Relaxed structures from a DFT study of an O vacancy near the interface of amorphous Al2O3 on β-Ga2O3(-201)

They can include metastable forms and reference structures, such as a clean host or a free molecule. Learned potentials proposed many of the starting structures, and made any amorphous part.

A periodic cell (Al48Ga60O161, charge +1, net moment 1 μB), relaxed in HSE06:
269
Lattice="10.5862 0 0 0.3246 10.5813 0 0 0 25.3893" pbc="T T T"
Al 0.452 9.954 0.02
Al 6.936 2.825 0.081
Ga 5.936 8.678 0.122
Ga 3.635 6.665 0.226
Ga 7.797 0.126 0.36
Ga 9.834 2.225 0.351
Ga 1.645 4.243 0.458
O 3.328 4.867 0.825
O 5.41 6.936 0.767
O 0.336 5.504 1.047
O 7.579 9.075 1.017
O 9.554 0.469 1.149
O 0.919 2.679 1.075
O 4.757 9.97 1.099
O 3.9 1.942 1.216
O 8.356 6.132 1.158
O 6.642 1.418 1.3
O 8.602 3.344 1.286
O 6.133 4.035 1.265
O 2.576 7.711 1.285
O 10.464 8.512 1.305
O 1.824 10.449 1.312
Ga 6.38 5.905 2.047
Ga 4.291 3.783 2.103
Ga 2.03 1.606 2.228
Ga 8.651 8.041 2.188
Ga 3.193 9.29 2.158
Ga 1.006 7.222 2.262
Ga 5.032 0.788 2.436
Ga 9.323 4.982 2.456
Ga 7.21 2.915 2.636
Ga 10.805 10.116 2.622
O 2.7 3.224 3.125
O 4.879 5.33 3.148
O 7.074 7.368 3.139
O 3.283 0.405 3.289
O 9.857 6.732 3.254
O 5.461 2.51 3.38
O 7.66 4.64 3.392
O 2.029 6.037 3.415
O 4.255 8.193 3.41
O 1.453 8.849 3.409
O 9.22 9.459 3.437
O 0.585 1.086 3.466
O 10.465 3.917 3.499
O 6.428 10.25 3.514
O 8.318 1.753 3.608
Ga 3.729 6.515 3.977
Ga 5.948 8.536 4.029
Ga 1.597 4.369 4.053
Ga 7.762 0.093 4.172
Ga 9.991 2.268 4.172
Ga 9.737 6.887 5.14
Ga 3.173 0.518 5.163
Ga 5.354 2.637 5.248
Ga 7.553 4.771 5.254
Ga 1.36 8.96 5.258
O 4.874 0.941 5.72
O 7.067 3.071 5.739
O 9.267 5.203 5.715
O 0.838 7.278 5.724
O 3.053 9.426 5.736
O 1.469 4.481 5.915
O 3.642 6.606 5.871
O 5.843 8.7 5.903
O 7.668 0.255 6.004
O 2.042 1.713 5.964
O 9.86 2.394 6.004
O 4.204 3.842 5.958
O 6.393 5.96 5.962
O 8.589 8.056 5.951
O 10.773 10.17 5.987
Ga 0.488 1.135 6.998
Ga 8.089 2.025 7.031
Ga 2.656 3.254 6.979
Ga 10.276 4.146 7
Ga 4.83 5.386 6.959
Ga 1.88 6.238 6.961
Ga 7.034 7.491 6.972
Ga 4.077 8.355 6.954
Ga 9.216 9.588 6.997
Ga 6.237 10.478 6.991
O 2.501 7.789 7.944
O 9.3 0.782 8.01
O 6.519 1.454 7.994
O 0.904 2.906 7.997
O 8.705 3.584 7.998
O 3.081 5.026 7.987
O 0.329 5.669 7.991
O 5.256 7.125 7.981
O 7.442 9.229 7.997
O 4.692 9.894 7.975
O 1.531 0.061 8.214
O 3.709 2.188 8.203
O 5.88 4.316 8.209
O 8.075 6.419 8.212
O 10.258 8.52 8.216
Ga 3.224 0.508 8.768
Ga 5.383 2.648 8.799
Ga 7.558 4.764 8.813
Ga 9.763 6.849 8.799
Ga 1.365 8.963 8.779
Ga 9.195 0.9 9.873
Ga 0.79 3.034 9.865
Ga 2.977 5.142 9.864
Ga 5.169 7.242 9.854
Ga 7.347 9.351 9.867
O 0.309 1.346 10.401
O 2.493 3.457 10.4
O 4.672 5.572 10.426
O 6.862 7.67 10.418
O 9.04 9.795 10.41
O 3.122 0.628 10.625
O 8.038 2.102 10.637
O 10.215 4.228 10.633
O 4.005 8.427 10.621
O 1.255 9.08 10.634
O 6.188 10.56 10.617
O 5.293 2.761 10.657
O 7.471 4.883 10.675
O 1.827 6.328 10.667
O 9.667 6.978 10.661
Ga 1.352 0.271 11.63
Ga 6.479 1.519 11.647
Ga 4.64 9.973 11.623
Ga 3.532 2.402 11.669
Ga 8.665 3.648 11.658
Ga 5.696 4.522 11.714
Ga 0.257 5.754 11.685
Ga 7.889 6.621 11.718
Ga 2.455 7.862 11.662
Ga 10.084 8.727 11.669
O 1.981 1.803 12.631
O 10.7 10.284 12.619
O 4.733 1.167 12.717
O 6.929 3.293 12.737
O 4.123 3.953 12.66
O 6.318 6.062 12.699
O 8.52 8.171 12.654
O 2.876 9.604 12.662
O 7.518 0.442 12.839
O 9.711 2.575 12.834
O 9.118 5.406 12.777
O 0.683 7.529 12.781
O 5.677 8.904 12.834
O 1.295 4.67 12.853
O 3.462 6.835 12.95
Ga 9.216 0.897 13.347
Ga 0.819 2.992 13.388
Ga 7.361 9.347 13.405
Ga 2.962 5.142 13.454
Ga 5.158 7.264 13.465
Al 2.803 9.722 14.428
Al 4.678 1.203 14.52
Al 6.892 3.372 14.532
Al 9.151 5.477 14.602
Al 0.57 7.631 14.593
O 4.457 10.146 14.941
O 6.307 1.753 15.006
O 1.304 0.22 15.149
O 8.548 3.857 15.091
O 0.2 5.965 15.116
O 2.176 8.225 15.145
O 9.091 0.975 15.184
O 0.743 2.88 15.212
O 5.676 4.52 15.215
O 7.273 9.482 15.246
O 2.882 5.024 15.261
O 8.028 6.662 15.318
O 5.351 7.364 15.308
O 3.537 2.296 15.367
O 9.998 8.744 15.391
Al 6.448 6.061 15.915
Al 1.865 1.69 16
Al 7.321 0.651 16.099
Al 4.072 3.888 16.102
Al 9.663 2.708 16.208
Al 5.579 9.043 16.157
Al 10.505 10.34 16.167
Al 1.382 5.157 16.444
Al 8.47 8.288 16.413
Al 2.361 8.304 16.94
O 5.661 0.114 17.06
O 0.122 1.348 17.12
O 7.994 2.215 17.102
O 10.512 4.155 17.172
O 8.741 10.185 17.217
O 1.527 6.787 17.335
O 6.765 8.072 17.33
O 3.966 9.034 17.252
O 2.687 4.201 17.444
O 6.939 5.241 17.393
O 2.615 1.014 17.54
O 1.046 9.425 17.46
O 5.117 3.509 17.672
O 9.319 7.195 17.699
Al 4.106 0.125 17.9
Al 6.994 3.404 18.078
Al 1.092 0.4 18.274
Al 8.213 5.952 18.353
Al 0.342 7.44 18.65
Al 3.847 4.127 18.727
Al 7.82 0.572 18.778
Al 10.243 4.114 18.899
O 8.489 4.267 18.971
Al 6.651 8.292 19.095
O 6.638 1.934 19.191
O 10.745 5.757 19.517
O 2.143 7.893 19.648
O 4.379 0.439 19.653
O 4.231 5.55 19.695
O 7.482 6.815 19.716
O 4.951 8.345 19.715
O 7.571 9.655 19.677
O 1.193 0.164 19.948
O 9.172 0.692 19.86
O 0.488 2.884 19.852
O 10.328 8.577 19.917
O 3.522 2.955 20.014
Al 3.654 7.171 20.12
Al 5.211 2.041 20.267
Al 1.958 3.086 20.811
Al 1.258 9.091 20.843
Al 9.077 9.624 20.825
Al 4.428 9.715 20.792
Al 10.563 1.268 20.865
O 5.844 3.692 21.059
Al 0.377 5.878 21.25
Al 5.058 5.294 21.373
Al 8.003 6.519 21.377
O 1.677 4.685 21.658
O 9.294 5.284 21.777
O 4.133 6.858 21.815
O 2.939 9.445 21.78
O 8.639 8.061 21.908
O 10.609 10.251 21.903
O 5.32 1.442 21.992
O 1.601 1.843 21.951
O 0.929 7.361 21.999
O 6.45 6.213 22.119
O 5.568 9.317 22.077
O 9.545 2.216 22.204
O 7.826 0.006 22.289
Al 6.175 0.066 22.738
Al 5.501 3.075 22.746
Al 8.99 3.769 22.776
O 4.265 4.393 22.791
Al 5.501 7.655 22.828
Al 9.277 0.656 23.174
Al 2.623 4.784 23.175
Al 8.622 8.317 23.65
Al 3.127 9.457 23.565
Al 1.731 1.741 23.675
Al 0.986 7.412 23.728
O 6.919 7.992 23.993
O 3.097 0.597 24.104
O 2.008 3.439 24.154
O 2.198 6.171 24.208
O 9.868 7.086 24.229
O 4.285 8.203 24.192
O 0.23 1.038 24.347
O 1.539 8.992 24.261
O 5.503 2.518 24.43
O 9.623 4.207 24.359
O 9.394 9.758 24.384
O 6.229 10.543 24.501
O 8.237 1.722 24.635
Al 4.548 1.026 25.15
Al 9.541 5.704 25.269

A periodic cell (Al48Ga60O161), relaxed in HSE06:
269
Lattice="10.5862 0 0 0.3246 10.5813 0 0 0 25.3893" pbc="T T T"
Al 0.466 9.947 0.02
Ga 5.961 8.694 0.111
Ga 3.667 6.665 0.213
Ga 9.863 2.281 0.326
Ga 7.843 0.141 0.412
Ga 1.683 4.247 0.427
O 3.365 4.864 0.824
O 5.438 6.949 0.771
O 0.371 5.507 1.044
O 7.598 9.085 1.026
O 0.975 2.68 1.063
O 4.762 9.958 1.106
O 9.592 0.481 1.162
O 3.895 1.921 1.224
O 6.19 4.022 1.199
O 8.376 6.134 1.164
O 6.66 1.442 1.272
O 2.603 7.696 1.289
O 10.482 8.503 1.313
O 1.845 10.435 1.313
O 8.779 3.376 1.417
Ga 6.439 5.901 2.018
Ga 4.328 3.775 2.091
Ga 2.062 1.609 2.22
Ga 1.029 7.202 2.248
Ga 8.681 8.031 2.179
Ga 3.211 9.283 2.156
Ga 5.056 0.795 2.413
Ga 7.262 2.911 2.537
Ga 9.37 4.951 2.465
Ga 10.833 10.117 2.619
O 2.748 3.218 3.146
O 4.924 5.326 3.125
O 7.106 7.373 3.143
O 3.307 0.4 3.292
O 5.496 2.523 3.347
O 9.888 6.72 3.255
O 7.668 4.645 3.377
O 2.063 6.035 3.424
O 4.279 8.195 3.418
O 1.476 8.842 3.408
O 9.246 9.459 3.44
O 0.615 1.086 3.472
O 6.448 10.262 3.508
O 8.323 1.764 3.616
O 10.513 3.931 3.559
Ga 3.771 6.506 3.959
Ga 5.977 8.543 4.013
Ga 1.648 4.364 4.064
Ga 7.785 0.1 4.162
Ga 10.007 2.27 4.154
Ga 9.758 6.882 5.132
Ga 3.193 0.522 5.154
Ga 5.378 2.644 5.209
Ga 7.566 4.77 5.226
Ga 1.381 8.958 5.25
O 4.893 0.955 5.717
O 9.272 5.208 5.727
O 0.853 7.279 5.734
O 3.068 9.433 5.743
O 7.077 3.08 5.751
O 1.499 4.486 5.93
O 3.668 6.605 5.865
O 5.865 8.706 5.897
O 7.687 0.254 6.001
O 2.066 1.712 5.972
O 9.877 2.391 6.001
O 4.229 3.838 5.956
O 6.415 5.959 5.964
O 8.614 8.053 5.956
O 10.796 10.166 5.992
Ga 4.099 8.354 6.942
Ga 0.505 1.136 6.991
Ga 8.107 2.029 7.02
Ga 2.68 3.254 6.978
Ga 10.292 4.145 6.992
Ga 4.852 5.385 6.951
Ga 1.901 6.235 6.956
Ga 7.055 7.492 6.964
Ga 9.234 9.588 6.992
Ga 6.255 10.483 6.979
O 2.522 7.788 7.946
O 9.315 0.782 8.008
O 6.541 1.451 7.999
O 0.919 2.907 7.998
O 8.727 3.581 8.006
O 3.104 5.029 7.99
O 0.347 5.667 7.996
O 5.274 7.13 7.979
O 7.457 9.231 7.995
O 4.711 9.896 7.972
O 1.545 0.065 8.22
O 3.725 2.191 8.212
O 5.895 4.321 8.217
O 8.088 6.425 8.22
O 10.274 8.524 8.222
Ga 3.24 0.508 8.765
Ga 5.403 2.649 8.795
Ga 7.576 4.765 8.808
Ga 9.78 6.851 8.796
Ga 1.383 8.963 8.776
Ga 5.177 7.25 9.849
Ga 9.202 0.907 9.868
Ga 0.796 3.041 9.86
Ga 2.987 5.15 9.863
Ga 7.354 9.359 9.861
O 0.314 1.354 10.403
O 2.498 3.466 10.401
O 4.679 5.583 10.43
O 6.868 7.68 10.42
O 9.045 9.804 10.412
O 3.129 0.632 10.625
O 8.045 2.106 10.64
O 10.223 4.233 10.637
O 4.014 8.433 10.626
O 1.264 9.085 10.634
O 6.194 10.566 10.618
O 5.301 2.767 10.657
O 7.479 4.889 10.674
O 1.836 6.334 10.672
O 9.676 6.986 10.661
Ga 1.358 0.278 11.63
Ga 6.485 1.525 11.65
Ga 4.647 9.981 11.628
Ga 3.537 2.41 11.665
Ga 8.671 3.654 11.66
Ga 5.703 4.529 11.714
Ga 0.263 5.763 11.688
Ga 7.894 6.63 11.714
Ga 2.461 7.87 11.667
Ga 10.089 8.734 11.668
O 1.984 1.813 12.628
O 10.704 10.292 12.618
O 4.734 1.173 12.716
O 6.932 3.299 12.739
O 4.126 3.962 12.657
O 6.323 6.071 12.698
O 8.525 8.18 12.656
O 2.878 9.61 12.669
O 7.523 0.446 12.84
O 9.716 2.579 12.835
O 9.123 5.419 12.773
O 0.686 7.539 12.788
O 5.685 8.912 12.837
O 1.3 4.678 12.856
O 3.466 6.845 12.955
Ga 9.22 0.902 13.351
Ga 0.823 3.001 13.391
Ga 7.368 9.354 13.419
Ga 2.967 5.15 13.459
Ga 5.164 7.273 13.468
Al 2.796 9.731 14.439
Al 4.672 1.208 14.522
Al 6.893 3.378 14.539
Al 9.147 5.494 14.598
Al 0.564 7.644 14.604
O 4.452 10.151 14.939
O 6.3 1.757 14.997
O 1.3 0.244 15.142
O 8.552 3.875 15.072
O 0.195 5.976 15.116
O 9.089 0.976 15.186
O 0.741 2.904 15.216
O 5.673 4.527 15.212
O 2.165 8.238 15.162
O 2.882 5.038 15.265
O 8.022 6.674 15.318
O 5.349 7.372 15.311
O 7.27 9.49 15.258
O 3.531 2.305 15.361
O 9.989 8.755 15.405
Al 6.444 6.068 15.919
Al 1.858 1.708 16.007
Al 7.312 0.675 16.115
Al 4.066 3.895 16.108
Al 9.649 2.732 16.211
Al 5.57 9.053 16.167
Al 10.503 10.356 16.174
Al 8.463 8.293 16.433
Al 1.372 5.16 16.451
Al 2.338 8.317 16.968
O 5.643 0.125 17.056
O 0.112 1.374 17.12
O 7.976 2.262 17.053
O 10.498 4.171 17.183
O 8.721 10.206 17.238
O 1.505 6.789 17.347
O 6.755 8.079 17.34
O 3.952 9.046 17.256
O 2.67 4.19 17.435
O 6.929 5.249 17.393
O 1.042 9.465 17.449
O 2.607 1.032 17.544
O 5.1 3.516 17.669
O 9.31 7.187 17.711
Al 4.094 0.137 17.913
Al 6.979 3.4 18.084
Al 1.079 0.429 18.283
Al 8.205 5.941 18.362
Al 3.824 4.119 18.733
Al 0.33 7.404 18.698
Al 7.79 0.525 18.821
Al 10.222 4.103 18.914
O 8.47 4.252 18.965
Al 6.628 8.261 19.114
O 6.628 1.906 19.158
O 10.71 5.735 19.563
O 2.11 7.906 19.625
O 4.368 0.441 19.663
O 4.174 5.565 19.671
O 7.474 6.794 19.723
O 4.925 8.337 19.715
O 7.547 9.62 19.706
O 9.137 0.673 19.894
O 0.462 2.87 19.858
O 10.308 8.577 19.918
O 1.161 0.174 19.951
O 3.489 2.937 20.001
Al 3.609 7.175 20.125
Al 5.219 2.067 20.274
Al 1.939 3.063 20.817
Al 1.233 9.104 20.837
Al 4.413 9.711 20.79
Al 10.52 1.273 20.899
O 5.826 3.731 20.937
Al 9.062 9.589 20.859
Al 5.036 5.297 21.341
Al 0.317 5.791 21.318
Al 7.991 6.477 21.395
O 1.686 4.652 21.668
O 9.23 5.221 21.834
O 4.096 6.858 21.807
O 2.915 9.424 21.762
O 8.648 8.018 21.913
O 10.604 10.224 21.915
O 5.432 1.486 21.97
O 1.565 1.82 21.95
O 0.903 7.297 22.004
O 6.412 6.236 22.088
O 5.537 9.328 22.085
O 9.487 2.187 22.238
O 8.15 10.511 22.332
Al 6.166 0.072 22.744
Al 5.729 3.15 22.746
O 4.332 4.395 22.77
Al 5.486 7.65 22.822
Al 8.737 3.679 22.888
Al 9.274 0.629 23.197
Al 2.684 4.757 23.159
Al 3.105 9.418 23.551
Al 1.727 1.729 23.67
Al 0.979 7.363 23.731
Al 8.625 8.303 23.653
O 6.917 7.983 23.984
O 3.056 0.547 24.093
O 2.058 3.417 24.142
O 2.212 6.131 24.209
O 9.86 7.044 24.239
O 4.27 8.172 24.186
O 1.529 8.949 24.26
O 0.234 1.027 24.353
O 5.344 2.449 24.4
O 9.647 4.122 24.402
O 9.415 9.732 24.405
O 6.189 10.514 24.499
O 8.24 1.692 24.674
Al 4.495 0.997 25.124
Al 6.829 2.828 25.271
Al 9.547 5.649 25.275

A periodic cell (Al48Ga60O161), relaxed in HSE06:
269
Lattice="10.5862 0 0 0.3246 10.5813 0 0 0 25.3893" pbc="T T T"
Al 0.457 9.88 0.038
Ga 5.91 8.635 0.138
Ga 3.626 6.604 0.249
Ga 7.716 0.149 0.339
Ga 1.641 4.194 0.446
Ga 9.902 2.041 0.495
O 0.163 5.286 0.841
O 5.402 6.876 0.753
O 3.316 4.809 0.857
O 7.583 9.054 0.989
O 0.995 2.597 1.082
O 9.555 0.358 1.198
O 3.981 1.929 1.16
O 6.259 4.058 1.214
O 8.319 6.184 1.213
O 4.802 9.796 1.215
O 8.741 3.3 1.315
O 2.572 7.647 1.323
O 10.487 8.447 1.324
O 1.841 10.385 1.345
O 6.664 1.337 1.377
Ga 6.42 5.872 2.042
Ga 4.341 3.72 2.098
Ga 8.643 8.016 2.165
Ga 3.241 9.232 2.159
Ga 5.092 0.701 2.345
Ga 2.072 1.542 2.253
Ga 9.377 4.914 2.4
Ga 1.03 7.259 2.37
Ga 7.222 2.84 2.516
Ga 10.82 10.075 2.658
O 2.742 3.163 3.142
O 4.91 5.279 3.138
O 9.914 6.672 3.242
O 7.08 7.346 3.163
O 3.315 0.385 3.278
O 5.471 2.506 3.344
O 7.71 4.581 3.362
O 2.048 5.981 3.416
O 0.594 1.055 3.482
O 10.509 3.88 3.502
O 4.246 8.141 3.466
O 1.462 8.826 3.462
O 9.229 9.404 3.456
O 8.327 1.73 3.609
O 6.424 10.222 3.566
Ga 3.757 6.448 3.982
Ga 5.95 8.507 4.037
Ga 1.634 4.307 4.058
Ga 7.772 0.068 4.159
Ga 9.992 2.246 4.171
Ga 3.198 0.508 5.146
Ga 9.754 6.854 5.126
Ga 5.372 2.624 5.199
Ga 7.57 4.738 5.205
Ga 1.382 8.94 5.309
O 4.886 0.942 5.733
O 7.071 3.056 5.748
O 9.275 5.179 5.717
O 0.851 7.249 5.733
O 3.075 9.422 5.755
O 1.488 4.454 5.921
O 3.656 6.57 5.878
O 5.854 8.675 5.92
O 7.684 0.234 6.004
O 2.059 1.69 5.968
O 9.871 2.376 6.008
O 4.223 3.817 5.956
O 6.417 5.926 5.957
O 8.614 8.024 5.959
O 10.787 10.152 6.005
Ga 0.5 1.123 7.003
Ga 8.096 2.01 7.023
Ga 2.675 3.231 6.977
Ga 10.284 4.127 6.996
Ga 4.852 5.358 6.954
Ga 1.899 6.21 6.961
Ga 7.053 7.463 6.963
Ga 4.101 8.337 6.956
Ga 9.221 9.571 6.999
Ga 6.251 10.464 6.983
O 2.512 7.776 7.942
O 9.308 0.771 8.013
O 6.536 1.431 8.006
O 0.913 2.89 8
O 8.719 3.563 8.008
O 3.093 5.007 7.992
O 0.342 5.649 7.997
O 5.269 7.103 7.984
O 7.456 9.213 7.997
O 4.711 9.877 7.988
O 1.541 0.048 8.223
O 3.717 2.174 8.215
O 5.889 4.3 8.219
O 8.084 6.405 8.22
O 10.27 8.506 8.222
Ga 3.236 0.491 8.77
Ga 5.396 2.63 8.798
Ga 7.57 4.747 8.812
Ga 9.775 6.835 8.798
Ga 1.377 8.949 8.784
Ga 9.19 0.905 9.871
Ga 0.786 3.037 9.863
Ga 2.976 5.143 9.865
Ga 5.168 7.243 9.853
Ga 7.344 9.356 9.862
O 0.304 1.35 10.403
O 2.487 3.461 10.404
O 4.668 5.576 10.431
O 6.859 7.676 10.42
O 9.036 9.8 10.411
O 3.119 0.629 10.628
O 8.033 2.106 10.639
O 10.212 4.232 10.634
O 4.004 8.43 10.624
O 1.254 9.083 10.637
O 6.185 10.564 10.619
O 5.291 2.763 10.659
O 7.469 4.886 10.675
O 1.826 6.333 10.669
O 9.666 6.984 10.661
Ga 1.347 0.279 11.632
Ga 4.636 9.98 11.629
Ga 6.474 1.524 11.652
Ga 3.527 2.408 11.668
Ga 8.659 3.654 11.662
Ga 5.693 4.527 11.716
Ga 0.252 5.763 11.688
Ga 7.884 6.63 11.716
Ga 2.45 7.87 11.668
Ga 10.078 8.735 11.67
O 1.973 1.814 12.63
O 10.692 10.294 12.62
O 4.724 1.176 12.717
O 6.923 3.303 12.74
O 4.115 3.962 12.657
O 6.311 6.073 12.697
O 8.513 8.181 12.657
O 2.867 9.613 12.667
O 7.514 0.448 12.839
O 9.706 2.581 12.832
O 9.113 5.423 12.774
O 0.675 7.544 12.787
O 5.676 8.914 12.837
O 1.289 4.681 12.853
O 3.457 6.847 12.952
Ga 9.209 0.906 13.355
Ga 0.811 3.004 13.392
Ga 7.358 9.357 13.419
Ga 2.956 5.153 13.456
Ga 5.152 7.276 13.468
Al 2.781 9.747 14.435
Al 4.66 1.221 14.524
Al 6.881 3.391 14.54
Al 9.136 5.508 14.6
Al 0.549 7.661 14.603
O 4.437 10.163 14.935
O 6.288 1.771 14.996
O 1.282 0.258 15.14
O 8.539 3.89 15.072
O 0.183 5.994 15.117
O 9.071 0.995 15.188
O 0.724 2.917 15.215
O 5.661 4.54 15.208
O 2.15 8.255 15.157
O 2.87 5.056 15.26
O 8.009 6.688 15.319
O 5.338 7.384 15.31
O 7.259 9.503 15.257
O 3.516 2.321 15.358
O 9.974 8.775 15.401
Al 6.429 6.076 15.914
Al 1.842 1.724 16.003
Al 7.296 0.697 16.119
Al 4.047 3.911 16.11
Al 9.634 2.754 16.217
Al 5.558 9.068 16.162
Al 10.484 10.376 16.176
Al 8.446 8.317 16.429
Al 1.363 5.186 16.454
O 5.624 0.144 17.045
Al 2.326 8.339 16.961
O 0.096 1.392 17.121
O 7.961 2.288 17.064
O 10.485 4.194 17.18
O 8.709 10.231 17.239
O 1.495 6.818 17.348
O 6.741 8.111 17.341
O 3.939 9.06 17.25
O 2.655 4.215 17.428
O 6.909 5.273 17.396
O 2.588 1.041 17.532
O 1.022 9.48 17.453
O 5.079 3.542 17.668
O 9.297 7.222 17.71
Al 4.076 0.15 17.899
Al 6.954 3.429 18.105
Al 1.065 0.449 18.282
Al 8.184 5.978 18.356
Al 3.808 4.163 18.734
Al 0.318 7.46 18.692
Al 7.786 0.565 18.82
Al 10.213 4.149 18.91
O 8.461 4.294 18.972
O 6.607 1.918 19.15
Al 6.616 8.313 19.11
O 10.724 5.781 19.543
O 4.34 0.474 19.645
O 4.106 5.636 19.645
O 2.094 7.979 19.629
O 7.455 6.842 19.71
O 4.916 8.393 19.724
O 7.54 9.665 19.709
O 9.127 0.722 19.902
O 0.432 2.917 19.87
O 10.297 8.621 19.93
O 1.15 0.218 19.953
O 3.424 2.954 19.959
Al 3.586 7.243 20.119
Al 5.154 2.102 20.218
O 5.727 3.802 20.743
Al 1.913 3.104 20.818
Al 4.404 9.767 20.802
Al 10.517 1.318 20.905
Al 1.226 9.158 20.852
Al 9.056 9.645 20.863
Al 4.997 5.35 21.294
Al 0.321 5.843 21.295
Al 7.974 6.535 21.374
O 1.673 4.693 21.674
O 9.227 5.276 21.773
O 4.081 6.911 21.801
O 2.917 9.491 21.793
O 5.395 1.548 21.936
O 8.622 8.073 21.904
O 10.604 10.275 21.923
O 1.571 1.853 21.953
O 0.903 7.335 22.012
O 6.391 6.276 22.064
O 5.545 9.392 22.089
O 7.838 0.003 22.335
O 9.535 2.26 22.265
Al 5.87 3.218 22.589
Al 8.489 3.702 22.581
Al 6.176 0.152 22.716
O 4.338 4.396 22.712
Al 5.476 7.702 22.812
Al 2.703 4.781 23.145
Al 9.29 0.692 23.223
Al 8.615 8.344 23.64
Al 3.155 9.506 23.587
Al 1.74 1.747 23.669
Al 1 7.386 23.739
O 6.905 8.024 23.985
O 3.164 0.675 24.083
O 1.993 3.459 24.129
O 2.253 6.16 24.209
O 9.85 7.06 24.212
O 4.303 8.243 24.194
O 8.521 4.381 24.343
O 1.568 8.969 24.275
O 0.278 1.002 24.389
O 5.695 2.703 24.368
O 9.42 9.744 24.397
O 5.912 0.074 24.496
O 8.34 1.705 24.694
Al 4.686 1.336 24.982
Al 7.263 3.228 25.189
Al 9.307 5.707 25.201
